Relaxed structures: R32 Ni3Se2(01-12) on R-3m LaSb5O12(10-14)

3 cells of Ni3Se2(01-12) on 1 of LaSb5O12(10-14), with [2-201] along [1-210]; the film is strained by +0.0% and −2.5% in the plane and +1.2% along its normal. The learned potential PET-MAD placed the film on the substrate, for up to three pairs of terminations. DFT then relaxed up to 6 Å on each side of the interface, with the rest of the substrate held and the rest of the film rigid, and the same atoms of each slab alone.

The interface (6 La, 36 Ni, 72 O, 30 Sb and 24 Se atoms), relaxed in r2SCAN+rVV10:
168
Lattice="7.285 0 0 0 10.0328 0 0 0 48" pbc="T T F"
O 6.77 6.853 7.051
Sb 1.395 6.345 7.334
O 0.045 0.133 7.952
Sb 0.007 2.056 8.02
O 6.149 7.578 8.136
O 1.693 7.929 8.385
O 1.347 5.138 8.923
Sb 0.101 8.704 9.249
O 1.456 2.24 9.326
O 5.78 2.18 9.282
O 5.606 5.07 9.321
La 3.761 3.837 9.531
O 3.626 1.197 10.285
Sb 7.187 5.265 10.43
O 5.926 9.453 10.421
O 0.037 7.252 10.635
O 1.364 9.505 10.558
Sb 5.441 1.246 11.02
Sb 1.82 1.316 11.059
O 3.579 5.37 11.425
Sb 3.642 7.369 11.425
O 4.994 3.119 11.609
O 2.269 3.16 11.611
O 7.256 1.448 11.771
La 0.008 8.916 12.737
O 5.054 0.375 12.756
O 2.187 0.461 12.814
Sb 3.637 3.921 12.807
O 5.095 7.429 12.757
O 2.218 7.477 12.785
O 0 6.421 13.757
O 2.272 4.724 13.96
O 5.013 4.724 13.96
Sb 3.642 0.519 14.164
O 3.642 2.501 14.163
Sb 1.821 6.568 14.505
Sb 5.464 6.568 14.505
O 0 0.602 14.848
Sb 0 2.583 14.847
O 1.371 8.411 15.05
O 5.914 8.411 15.05
O 3.642 6.715 15.254
O 1.438 2.691 16.206
O 5.847 2.691 16.206
La 3.642 4.196 16.224
O 1.438 5.702 16.243
O 5.847 5.702 16.243
Sb 0 9.213 16.224
O 3.642 1.678 17.195
O 1.371 10.014 17.398
O 5.914 10.014 17.398
Sb 0 5.809 17.602
O 0 7.791 17.601
Sb 1.821 1.825 17.944
Sb 5.464 1.825 17.944
O 3.642 5.891 18.286
Sb 3.642 7.873 18.285
O 2.272 3.668 18.489
O 5.013 3.668 18.489
O 0 1.972 18.692
O 2.204 7.98 19.644
O 5.081 7.98 19.644
O 2.204 0.959 19.681
O 5.081 0.959 19.681
Sb 3.642 4.47 19.663
La 0 9.486 19.663
O 0 6.968 20.633
O 2.272 5.271 20.837
O 5.013 5.271 20.837
Sb 3.642 1.066 21.041
O 3.642 3.048 21.039
Sb 1.821 7.114 21.382
Sb 5.464 7.114 21.382
O 0 1.149 21.724
Sb 0 3.13 21.723
O 1.371 8.958 21.927
O 5.914 8.958 21.927
O 3.642 7.261 22.131
O 5.834 3.248 23.095
O 1.429 3.268 23.064
O 1.446 6.24 23.12
O 5.852 6.274 23.148
Sb 0.011 9.762 23.078
La 3.651 4.768 23.161
O 3.601 2.21 24.078
O 5.927 0.526 24.214
O 1.367 0.563 24.242
Sb 0.035 6.355 24.476
O 0.081 8.347 24.493
Sb 1.77 2.417 24.804
Sb 5.41 2.351 24.823
O 2.259 4.234 25.323
O 4.938 4.168 25.446
Sb 4.112 8.36 25.44
O 7.218 2.51 25.53
O 3.565 6.454 25.512
La 0.091 0.038 26.397
O 5.043 1.239 26.445
O 2.005 1.635 26.587
Sb 3.546 4.863 26.723
O 2.932 9.237 26.694
O 5.669 8.243 26.845
O 1.906 5.549 27.642
Sb 3.517 1.046 27.708
O 3.646 3.265 27.893
O 4.758 5.704 28.005
Sb 5.636 7.312 28.619
Se 6.667 2.574 28.941
Se 1.088 8.943 29.003
Se 1.744 5.488 29.428
O 4.274 8.484 29.409
Ni 4.579 3.377 29.541
Ni 7.217 0.621 29.808
Ni 2.684 7.527 29.954
Ni 0.099 6.953 30.361
Ni 4.883 0.066 30.454
Ni 2.375 3.66 30.554
Ni 3.664 5.672 31.137
Ni 6.078 2.295 31.166
Ni 1.168 9.07 31.317
Se 3.035 0.334 31.895
Se 4.274 3.547 31.889
Se 5.481 6.947 31.886
Se 0.56 3.641 31.953
Se 6.63 0.236 32.075
Se 1.852 6.97 32.132
Ni 2.412 2.394 32.727
Ni 7.258 5.744 32.712
Ni 4.802 9.037 32.73
Ni 4.864 5.271 33.424
Ni 7.275 1.973 33.473
Ni 2.424 8.711 33.492
Ni 3.631 0.717 34.179
Ni 1.196 4.055 34.191
Ni 6.044 7.384 34.183
Se 5.422 2.019 34.889
Se 2.994 5.363 34.889
Se 0.566 8.707 34.889
Se 1.813 1.947 34.991
Se 6.669 5.292 34.991
Se 4.241 8.636 34.991
Ni 7.231 0.75 35.714
Ni 4.803 4.094 35.714
Ni 2.374 7.438 35.714
Ni 4.819 0.351 36.445
Ni 2.391 3.695 36.445
Ni 7.247 7.039 36.445
Ni 6.042 2.43 37.168
Ni 3.614 5.774 37.168
Ni 1.185 9.119 37.168
Se 2.941 0.457 37.843
Se 0.513 3.801 37.843
Se 5.37 7.146 37.843
Se 6.66 0.288 37.992
Se 4.232 3.632 37.992
Se 1.804 6.976 37.992
Ni 2.347 2.578 38.704
Ni 7.204 5.922 38.704
Ni 4.775 9.266 38.704
Ni 0.021 1.982 39.273
Ni 4.877 5.326 39.273
Ni 2.449 8.67 39.273
Ni 3.228 0.775 40.104
Ni 0.8 4.119 40.104
Ni 5.657 7.463 40.104
Se 1.606 2.147 40.947
Se 6.463 5.491 40.947
Se 4.035 8.836 40.947

The strained slab of R32 Ni3Se2(01-12) alone (36 Ni and 24 Se atoms), relaxed in r2SCAN+rVV10:
60
Lattice="7.285 0 0 0 10.0328 0 0 0 25.6" pbc="T T F"
Se 5.419 1.742 6.847
Se 2.99 5.087 6.847
Se 0.562 8.431 6.847
Ni 7.077 0.39 7.663
Ni 4.649 3.734 7.663
Ni 2.22 7.078 7.663
Ni 4.781 0.273 8.48
Ni 2.353 3.617 8.48
Ni 7.209 6.962 8.48
Ni 6.067 2.272 9.07
Ni 3.639 5.616 9.07
Ni 1.21 8.96 9.07
Se 2.934 0.291 9.731
Se 0.506 3.635 9.731
Se 5.362 6.98 9.731
Se 6.697 0.175 9.934
Se 4.269 3.519 9.934
Se 1.84 6.864 9.934
Ni 2.356 2.366 10.589
Ni 7.213 5.711 10.589
Ni 4.784 9.055 10.589
Ni 7.252 1.945 11.311
Ni 4.824 5.289 11.311
Ni 2.396 8.634 11.311
Ni 3.579 0.684 12.03
Ni 1.151 4.028 12.03
Ni 6.007 7.373 12.03
Se 5.386 1.989 12.747
Se 2.957 5.333 12.747
Se 0.529 8.677 12.747
Se 1.776 1.917 12.849
Se 6.632 5.261 12.849
Se 4.204 8.606 12.849
Ni 7.194 0.719 13.572
Ni 4.766 4.063 13.572
Ni 2.338 7.408 13.572
Ni 4.782 0.32 14.303
Ni 2.354 3.665 14.303
Ni 7.21 7.009 14.303
Ni 6.005 2.4 15.026
Ni 3.577 5.744 15.026
Ni 1.148 9.088 15.026
Se 2.905 0.427 15.701
Se 0.476 3.771 15.701
Se 5.333 7.115 15.701
Se 6.624 0.257 15.85
Se 4.195 3.602 15.85
Se 1.767 6.946 15.85
Ni 2.31 2.547 16.562
Ni 7.167 5.892 16.562
Ni 4.738 9.236 16.562
Ni 7.269 1.951 17.131
Ni 4.84 5.296 17.131
Ni 2.412 8.64 17.131
Ni 3.191 0.744 17.962
Ni 0.763 4.089 17.962
Ni 5.62 7.433 17.962
Se 1.569 2.117 18.805
Se 6.426 5.461 18.805
Se 3.998 8.805 18.805
